Relaxed surfaces of ZnCCo3 (Pm-3m)

Miller indices refer to the conventional cell with roughly a = 3.7 Å. A slab's termination, or an adsorbate's site, needn't be the most stable one. Unless it was free, the lattice is the bulk crystal's, which may come from another functional.

A (100) slab (12 C, 36 Co and 12 Zn atoms), relaxed in r2SCAN with the first 20 atoms held:
60
Lattice="5.2771 0 0 0 10.4986 0 0 0 23.3319" pbc="T T F"
C 2.639 0.014 10.732
Co 1.325 1.321 10.732
Co 3.952 1.321 10.732
C 0 2.639 10.732
Co 1.325 3.956 10.732
Co 3.952 3.956 10.732
C 2.639 5.263 10.732
Co 1.325 6.57 10.732
Co 3.952 6.57 10.732
C 0 7.888 10.732
Co 1.325 9.206 10.732
Co 3.952 9.206 10.732
Zn 0 0.027 12.593
Co 2.639 0.027 12.585
Co 0 2.653 12.6
Zn 2.639 2.653 12.592
Zn 0 5.277 12.593
Co 2.639 5.277 12.585
Co 0 7.902 12.6
Zn 2.639 7.902 12.592
C 2.639 0.043 6.912
C 0 2.686 6.916
C 2.639 5.292 6.912
C 0 7.935 6.916
Co 1.311 1.343 7.117
Co 3.966 1.343 7.117
Co 1.312 3.977 7.145
Co 3.966 3.977 7.145
Co 1.311 6.592 7.117
Co 3.966 6.592 7.117
Co 1.312 9.227 7.145
Co 3.966 9.227 7.145
Zn 0 0.005 8.918
Co 0 2.588 8.86
Zn 2.639 2.62 8.904
Co 2.639 5.205 8.872
Zn 0 5.254 8.918
Co 0 7.837 8.86
Zn 2.639 7.869 8.904
Co 2.639 10.454 8.872
Co 1.311 1.336 14.429
Co 3.966 1.336 14.429
Co 1.301 3.967 14.421
Co 3.976 3.967 14.421
Co 1.311 6.585 14.429
Co 3.966 6.585 14.429
Co 1.301 9.216 14.421
Co 3.976 9.216 14.421
C 2.639 0.045 14.476
C 0 2.622 14.509
C 2.639 5.294 14.476
C 0 7.871 14.509
Zn 0 0.142 16.275
Zn 2.639 2.526 16.267
Co 0 2.906 16.321
Co 2.639 5.015 16.311
Zn 0 5.392 16.275
Zn 2.639 7.775 16.267
Co 0 8.155 16.321
Co 2.639 10.264 16.311

A (111) slab (16 C, 48 Co and 16 Zn atoms, net moment 6.1 μB), relaxed in r2SCAN:
80
Lattice="5.2771 0 0 0 9.1401 0 0 0 31.1186" pbc="T T F"
C 0 0.01 7.109
Zn 2.639 1.551 8.098
Co 1.423 3.855 8.146
Co 3.854 3.855 8.146
Co 2.639 5.947 8.12
Zn 0 6.068 8.074
Co 1.252 8.434 8.136
Co 4.025 8.434 8.136
Co 0 1.431 8.163
C 0 3.086 9.086
C 2.639 7.552 9.059
Co 1.302 2.283 10.23
Co 3.976 2.283 10.23
Co 0 4.556 10.249
Co 1.335 6.874 10.242
Co 3.942 6.874 10.242
Co 2.639 9.096 10.225
Zn 0 0 10.292
Zn 2.639 4.566 10.301
C 2.639 1.506 11.239
C 0 6.099 11.257
Co 2.639 3.027 12.346
Co 1.337 0.773 12.361
Co 3.94 0.773 12.361
Zn 0 3.043 12.352
Co 1.304 5.341 12.362
Co 3.973 5.341 12.362
Co 0 7.597 12.367
Zn 2.639 7.617 12.367
C 0 0.003 13.416
C 2.639 4.564 13.418
Co 0 1.528 14.498
Zn 2.639 1.524 14.494
Co 1.312 3.801 14.49
Co 3.965 3.801 14.49
Zn 0 6.093 14.503
Co 2.639 6.099 14.492
Co 1.323 8.38 14.499
Co 3.954 8.38 14.499
C 0 3.047 15.56
C 2.639 7.617 15.558
Co 1.315 2.284 16.62
Co 3.962 2.284 16.62
Co 0 4.564 16.627
Zn 2.639 4.57 16.615
Co 1.326 6.863 16.629
Co 3.951 6.863 16.629
Zn 0 9.139 16.624
Co 2.639 9.136 16.621
C 2.639 1.521 17.702
C 0 6.099 17.701
Co 1.302 0.751 18.757
Co 3.975 0.751 18.757
Zn 0 3.046 18.751
Co 2.639 3.067 18.751
Co 1.334 5.322 18.757
Co 3.943 5.322 18.757
Co 0 7.636 18.773
Zn 2.639 7.621 18.767
C 0 0.017 19.879
C 2.639 4.565 19.862
Zn 2.639 1.524 20.827
Zn 0 6.098 20.817
Co 0 1.567 20.894
Co 1.303 3.789 20.876
Co 3.974 3.789 20.876
Co 2.639 6.107 20.87
Co 1.337 8.38 20.888
Co 3.94 8.38 20.888
C 2.639 7.578 22.032
C 0 3.111 22.059
Co 2.639 0.092 22.955
Co 1.387 2.229 22.983
Co 3.89 2.229 22.983
Zn 2.639 4.595 23.045
Co 0 4.716 22.998
Co 1.216 6.808 22.973
Co 4.061 6.808 22.973
Zn 0 9.113 23.02
C 2.639 1.513 24.009

A (110) slab (16 C, 48 Co and 16 Zn atoms), relaxed in r2SCAN:
80
Lattice="9.0759 0 0 -3.0683 8.6098 0 0 0 24.5628" pbc="T T F"
Co -0.713 2.259 7.188
Co 0.681 4.199 7.188
Co 2.291 6.564 7.188
Co 3.684 8.503 7.188
C 4.522 3.229 8.237
C -1.55 7.534 8.237
C 7.558 1.076 8.291
C 1.486 5.381 8.291
Zn 4.518 0.029 8.361
Zn 1.521 2.123 8.361
Co 6.007 2.182 8.358
Co 3.036 4.275 8.358
Zn 7.522 4.334 8.361
Zn 4.525 6.428 8.361
Co -0.065 6.487 8.358
Co -3.036 8.58 8.358
Co 3.747 2.157 9.556
Co 5.296 4.3 9.556
Co 6.751 6.462 9.556
Co -0.776 8.605 9.556
Co 6.821 0.041 9.711
Co 8.295 2.111 9.711
Co 0.749 4.346 9.711
Co 2.222 6.416 9.711
C 3.02 1.076 10.916
C 6.024 5.381 10.916
Co 4.536 0.021 10.979
Co 1.504 2.131 10.979
Zn 6.016 2.178 10.983
C -0.016 3.229 10.985
Co -1.536 4.326 10.979
Zn 3.027 4.279 10.983
Co 4.508 6.436 10.979
Zn -0.056 6.483 10.983
C 2.988 7.534 10.985
Zn -3.045 8.584 10.983
Co 2.283 0.021 12.266
Co 6.821 0.021 12.297
Co 3.757 2.131 12.266
Co 8.295 2.131 12.297
Co 0.749 4.326 12.297
Co 5.287 4.326 12.266
Co 2.223 6.436 12.297
Co 6.761 6.436 12.266
Co -0.002 0.021 13.584
C 7.558 1.076 13.647
Co 6.042 2.131 13.584
Zn 1.478 2.178 13.58
C 4.522 3.229 13.578
Zn -1.511 4.279 13.58
Co 3.002 4.326 13.584
C 1.486 5.381 13.647
Co -0.03 6.436 13.584
Zn 4.482 6.483 13.58
C -1.55 7.534 13.578
Zn 1.493 8.584 13.58
Co 2.283 0.041 14.852
Co 3.757 2.111 14.852
Co 5.287 4.346 14.852
Co 6.76 6.416 14.852
Co 8.285 2.157 15.007
Co 0.758 4.3 15.007
Co 2.213 6.462 15.007
Co 3.762 8.605 15.007
Zn 9.056 0.029 16.202
Zn 6.059 2.123 16.202
Co 1.469 2.182 16.205
Co -1.502 4.275 16.205
Zn 2.984 4.334 16.202
Zn -0.013 6.428 16.202
Co 4.473 6.487 16.205
Co 1.502 8.58 16.205
C 3.02 1.076 16.272
C -0.016 3.229 16.326
C 6.024 5.381 16.272
C 2.988 7.534 16.326
Co 3.825 2.259 17.375
Co 5.219 4.199 17.375
Co -2.247 6.564 17.375
Co -0.854 8.503 17.375
